Relaxed structures: Pmn21 Ag3AsS4(010) on C2221 Y3TaO7(110)

1 cell of Ag3AsS4(010) on 1 of Y3TaO7(110), with [001] along [1-10]; the film is strained by −2.0% and −3.9% in the plane and +3.4% along its normal. The learned potential PET-MAD placed the film on the substrate, for up to three pairs of terminations. DFT then relaxed up to 6 Å on each side of the interface, with the rest of the substrate held and the rest of the film rigid, and the same atoms of each slab alone.

The interface (24 Ag, 8 As, 42 O, 32 S, 6 Ta and 18 Y atoms), relaxed in r2SCAN+rVV10:
130
Lattice="6.424 0 0 0 7.4245 0 0 0 60.48" pbc="T T F"
O 3.732 2.911 7.06
O 6.274 3.998 8.234
O 6.212 7.154 8.22
O 3.835 5.577 8.329
O 2.575 0.383 8.499
Ta 4.356 3.655 8.532
Y 0.972 1.955 8.669
Y 1.386 5.593 8.672
Ta 4.405 7.366 8.857
O 5.034 1.823 9.203
O 2.386 3.604 9.281
O 4.543 3.871 10.735
O 4.414 7.16 10.701
O 1.075 1.746 10.798
O 1.115 5.653 10.854
Y 5.363 1.853 11.521
Y 2.407 3.727 11.522
Y 5.491 5.468 11.93
Y 2.109 0 11.976
O 3.306 1.867 12.546
O 3.402 5.568 12.601
O 6.317 0.188 12.805
O 6.19 3.405 12.901
O 1.991 7.236 14.299
O 1.942 4.02 14.45
O 5.908 5.568 14.385
Ta 0.054 0 14.8
Y 3.046 1.91 14.791
Ta 0.062 3.712 14.787
Y 3.494 5.622 14.796
O 4.599 0.308 15.137
O 0.632 1.856 15.202
O 4.549 3.524 15.288
O 0.35 7.117 16.686
O 0.224 3.9 16.782
O 3.138 1.856 16.986
O 3.221 5.568 17.045
Y 1.034 1.802 17.618
Y 4.434 3.712 17.67
Y 4.208 0 17.987
Y 1.185 5.515 18.04
O 5.422 1.856 18.612
O 5.505 5.568 18.671
O 1.995 0.188 18.875
O 1.869 3.405 18.971
O 4.081 3.96 20.41
O 4.08 7.209 20.395
O 1.608 5.563 20.465
Ta 2.156 0.002 20.852
Y 5.139 1.917 20.876
Ta 2.216 3.702 20.857
Y 5.593 5.559 20.855
O 2.726 1.839 21.248
O 0.245 0.267 21.314
O 0.297 3.478 21.317
O 2.412 7.128 22.749
O 2.44 3.881 22.874
O 5.271 5.392 23.019
O 5.155 2.093 23.052
Y 0.253 3.694 23.655
Y 3.174 1.617 23.8
Y 6.352 7.401 23.78
Y 3.261 5.63 24.115
O 1.097 1.766 24.533
O 4.357 0.009 24.646
O 1.077 5.616 24.689
S 4.322 2.01 26.49
S 4.421 5.442 26.664
Ag 0.429 1.581 26.788
Ag 0.553 5.957 26.852
S 1.544 3.712 27.811
As 3.724 3.692 27.767
Ag 4.08 0.08 28.067
S 1.454 0.063 28.565
S 4.728 3.648 29.703
Ag 0.936 3.701 30.213
As 0.455 7.409 30.52
S 4.696 7.383 30.474
Ag 3.547 2.149 31.317
Ag 3.546 5.189 31.302
S 1.102 1.716 31.696
S 1.098 5.675 31.701
S 4.312 1.963 33.771
S 4.313 5.428 33.77
Ag 0.322 1.534 34.15
Ag 0.315 5.86 34.154
As 3.664 3.696 34.939
S 1.487 3.696 35
Ag 3.992 7.408 35.268
S 1.429 7.407 35.767
S 4.637 3.697 36.906
Ag 0.776 3.698 37.399
As 0.453 7.407 37.731
S 4.699 7.408 37.668
Ag 3.531 2.144 38.518
Ag 3.53 5.25 38.522
S 1.102 1.716 38.897
S 1.098 5.675 38.902
S 4.312 1.963 40.972
S 4.313 5.428 40.971
Ag 0.322 1.534 41.351
Ag 0.315 5.86 41.356
As 3.664 3.696 42.141
S 1.487 3.696 42.201
Ag 3.992 7.408 42.47
S 1.429 7.407 42.969
S 4.637 3.697 44.107
Ag 0.776 3.698 44.601
As 0.453 7.407 44.932
S 4.699 7.408 44.87
Ag 3.531 2.144 45.72
Ag 3.53 5.25 45.723
S 1.102 1.716 46.098
S 1.098 5.675 46.104
S 4.312 1.963 48.173
S 4.313 5.428 48.172
Ag 0.322 1.534 48.553
Ag 0.315 5.86 48.557
As 3.647 3.696 49.301
S 1.469 3.694 49.388
Ag 4.023 7.407 49.757
S 1.395 7.409 50.243
S 4.688 3.697 51.235
Ag 0.805 3.702 51.833
As 0.435 7.411 52.249
S 4.674 7.408 52.202
Ag 3.234 2.102 52.413
Ag 3.234 5.292 52.417
S 1.053 1.727 53.411
S 1.051 5.672 53.417

The strained slab of Pmn21 Ag3AsS4(010) alone (24 Ag, 8 As and 32 S atoms), relaxed in r2SCAN+rVV10:
64
Lattice="6.424 0 0 0 7.4245 0 0 0 40.32" pbc="T T F"
S 4.243 1.941 6.674
S 4.239 5.462 6.674
Ag 0.018 1.587 7.677
Ag 0.016 5.81 7.673
As 3.649 3.701 7.819
S 1.459 3.699 7.918
Ag 4.033 7.414 8.273
S 1.472 7.409 8.873
S 4.637 3.703 9.811
Ag 0.863 3.699 10.372
S 4.67 7.412 10.725
As 0.43 7.409 10.806
Ag 3.55 2.207 11.518
Ag 3.546 5.196 11.518
S 1.093 1.718 11.931
S 1.089 5.677 11.936
S 4.303 1.965 14.006
S 4.304 5.43 14.005
Ag 0.313 1.536 14.385
Ag 0.306 5.862 14.39
S 1.479 3.697 15.235
As 3.656 3.698 15.175
Ag 3.984 7.41 15.504
S 1.421 7.409 16.002
S 4.628 3.699 17.141
Ag 0.767 3.7 17.634
S 4.691 7.41 17.903
As 0.444 7.409 17.966
Ag 3.523 2.146 18.753
Ag 3.521 5.252 18.757
S 1.093 1.718 19.132
S 1.089 5.677 19.137
S 4.303 1.965 21.207
S 4.304 5.43 21.206
Ag 0.313 1.536 21.586
Ag 0.306 5.862 21.591
S 1.479 3.697 22.436
As 3.656 3.698 22.376
Ag 3.984 7.41 22.705
S 1.421 7.409 23.204
S 4.628 3.699 24.342
Ag 0.767 3.7 24.836
S 4.691 7.41 25.105
As 0.444 7.409 25.167
Ag 3.523 2.146 25.955
Ag 3.521 5.252 25.958
S 1.093 1.718 26.334
S 1.089 5.677 26.339
S 4.303 1.965 28.409
S 4.304 5.43 28.408
Ag 0.313 1.536 28.788
Ag 0.306 5.862 28.792
As 3.638 3.698 29.536
S 1.46 3.696 29.623
Ag 4.014 7.409 29.992
S 1.386 7.411 30.478
S 4.679 3.699 31.471
Ag 0.796 3.704 32.068
S 4.665 7.41 32.437
As 0.427 7.413 32.484
Ag 3.225 2.104 32.648
Ag 3.226 5.294 32.652
S 1.044 1.729 33.647
S 1.042 5.674 33.653

The interface (24 Ag, 8 As, 42 O, 32 S, 6 Ta and 18 Y atoms), relaxed in r2SCAN+rVV10:
130
Lattice="6.424 0 0 0 7.4245 0 0 0 60.48" pbc="T T F"
O 2.3 3.737 7.282
O 5.466 1.874 7.43
O 5.433 5.501 7.639
Y 3.35 1.954 7.99
Y 0.265 3.684 8.137
Y 3.425 5.281 8.4
Y 6.245 7.416 8.478
O 1.406 5.785 9.02
O 1.305 1.722 9.05
O 4.07 0.171 9.258
O 4.047 3.376 9.414
O 6.279 3.981 10.796
O 6.242 7.205 10.793
O 3.817 5.548 10.867
Y 0.97 1.871 11.235
Y 1.382 5.624 11.218
Ta 4.402 3.713 11.286
Ta 4.317 7.417 11.262
O 2.455 0.242 11.708
O 4.941 1.852 11.673
O 2.455 3.516 11.756
O 4.671 7.117 13.146
O 4.545 3.9 13.242
O 1.036 1.856 13.446
O 1.118 5.568 13.505
Y 5.355 1.802 14.078
Y 2.332 3.712 14.13
Y 2.106 0 14.447
Y 5.507 5.515 14.5
O 3.32 1.856 15.072
O 3.402 5.568 15.131
O 6.317 0.188 15.336
O 6.19 3.405 15.432
O 1.991 7.236 16.829
O 5.908 5.568 16.915
O 1.942 4.02 16.98
Ta 0.054 0 17.33
Y 3.046 1.91 17.321
Ta 0.062 3.712 17.318
Y 3.494 5.622 17.326
O 4.599 0.308 17.668
O 0.632 1.856 17.732
O 4.549 3.524 17.818
O 0.35 7.117 19.216
O 0.224 3.9 19.312
O 3.131 1.815 19.502
O 3.229 5.584 19.57
Y 4.428 3.698 20.136
Y 1.035 1.755 20.164
Y 4.151 0 20.603
Y 1.173 5.563 20.576
O 5.401 1.908 21.236
O 5.473 5.467 21.303
O 1.997 0.165 21.39
O 2.163 3.464 21.36
O 1.56 5.544 22.931
O 4.111 7.26 22.905
Ta 2.136 3.662 23.203
Y 5.115 1.887 23.479
Y 5.602 5.62 23.466
Ta 2.159 7.405 23.521
O 3.963 4.094 23.593
O 0.255 0.299 23.712
O 2.68 1.873 23.749
O 0.308 3.434 23.711
O 2.554 6.83 25.204
S 5.718 1.661 26.313
S 5.722 5.324 26.399
Ag 1.775 5.226 26.567
Ag 1.675 1.167 26.725
As 5.104 3.46 27.413
S 2.91 3.292 27.492
Ag 5.267 7.245 27.992
S 2.729 7.003 28.372
S 6.097 3.427 29.368
Ag 2.324 3.411 29.948
As 1.839 7.114 30.329
S 6.077 7.133 30.343
Ag 4.948 1.937 31.059
Ag 4.95 4.906 31.063
S 2.501 1.425 31.475
S 2.497 5.384 31.481
S 5.713 5.137 33.55
S 5.712 1.672 33.55
Ag 1.722 1.243 33.93
Ag 1.715 5.569 33.934
As 5.064 3.405 34.719
S 2.887 3.404 34.779
Ag 5.392 7.117 35.048
S 2.829 7.116 35.547
S 6.037 3.406 36.685
Ag 2.176 3.407 37.179
S 6.099 7.117 37.448
As 1.853 7.116 37.511
Ag 4.931 1.852 38.298
Ag 4.93 4.958 38.301
S 2.501 1.425 38.677
S 2.497 5.384 38.682
S 5.712 1.672 40.752
S 5.713 5.137 40.751
Ag 1.722 1.243 41.131
Ag 1.715 5.569 41.136
As 5.064 3.405 41.921
S 2.887 3.404 41.981
Ag 5.392 7.117 42.25
S 2.829 7.116 42.748
S 6.037 3.406 43.887
Ag 2.176 3.407 44.38
S 6.099 7.117 44.649
As 1.853 7.116 44.712
Ag 4.931 1.852 45.5
Ag 4.93 4.958 45.503
S 2.501 1.425 45.878
S 2.497 5.384 45.883
S 5.712 1.672 47.953
S 5.713 5.137 47.952
Ag 1.722 1.243 48.333
Ag 1.715 5.569 48.337
As 5.047 3.405 49.08
S 2.868 3.403 49.168
Ag 5.423 7.115 49.537
S 2.795 7.118 50.023
S 6.088 3.406 51.015
Ag 2.204 3.411 51.612
As 1.835 7.12 52.029
S 6.074 7.117 51.982
Ag 4.634 1.811 52.193
Ag 4.634 5.001 52.197
S 2.452 1.436 53.191
S 2.451 5.381 53.197
